Relaxed point defects in HfTaC2 (R-3m)

Each is one defect in a periodic cell, named by the atoms that it adds and removes. Nearby atoms may have rearranged, and its site needn't be the most stable one. Unless it was free, the lattice is the bulk crystal's, which may come from another functional.

One C vacancy (C29Hf15Ta15), relaxed in r2SCAN:
59
Lattice="-4.8129 8.3361 0 8.0215 -0.9262 -5.2597 -8.0215 -0.9262 -5.2597" pbc="T T T"
Hf -4.812 6.484 -10.496
C -3.211 1.851 -9.15
C -1.596 -0.93 -9.138
C 1.597 -0.93 -9.137
C -0.002 1.832 -9.149
C -4.814 4.64 -9.138
C -1.621 4.639 -9.148
Ta -3.207 -0.015 -7.892
Ta -0.004 0.105 -7.945
Ta -4.816 2.804 -7.88
Ta -1.623 2.768 -7.872
Ta 1.61 2.796 -7.87
Ta -6.51 5.5 -7.938
Ta -3.114 5.506 -7.939
C -4.812 0.926 -6.626
C -1.597 0.913 -6.623
C 1.603 0.915 -6.625
C -6.416 3.717 -6.619
C -3.213 3.719 -6.619
C 0.003 3.708 -6.62
C -8.011 6.479 -6.622
C -1.616 6.486 -6.628
Hf -4.819 -0.923 -5.278
Hf 4.82 -0.919 -5.281
Hf -6.416 1.844 -5.283
Hf 0.004 1.842 -5.268
Hf -3.199 1.857 -5.272
Hf 3.207 1.861 -5.259
Hf -1.601 4.639 -5.257
Hf 1.61 4.622 -5.264
Hf 4.799 4.622 -5.266
Hf -1.654 -0.898 -5.208
Hf 1.653 -0.894 -5.212
Hf -8.025 4.631 -5.249
Hf -4.811 4.575 -5.202
C -3.197 -0.006 -3.91
C 0 -0.002 -3.901
C 3.197 -0.006 -3.911
C -4.81 2.792 -3.906
C -1.602 2.779 -3.895
C 1.604 2.779 -3.893
C -6.415 5.559 -3.903
C -3.211 5.558 -3.902
C 0.016 5.565 -3.887
Ta -4.815 0.924 -2.64
Ta -1.58 0.939 -2.631
Ta 1.594 0.934 -2.63
Ta -3.195 3.711 -2.619
Ta 0.004 3.686 -2.628
Ta -7.999 6.481 -2.617
Ta -4.818 6.483 -2.641
Ta -1.628 6.479 -2.616
C -3.21 1.854 -1.369
C -0.003 1.852 -1.36
C -4.811 4.631 -1.363
C -1.608 4.63 -1.359
C -6.415 7.41 -1.365
C -3.209 7.408 -1.363
Hf -1.616 2.776 -0.017
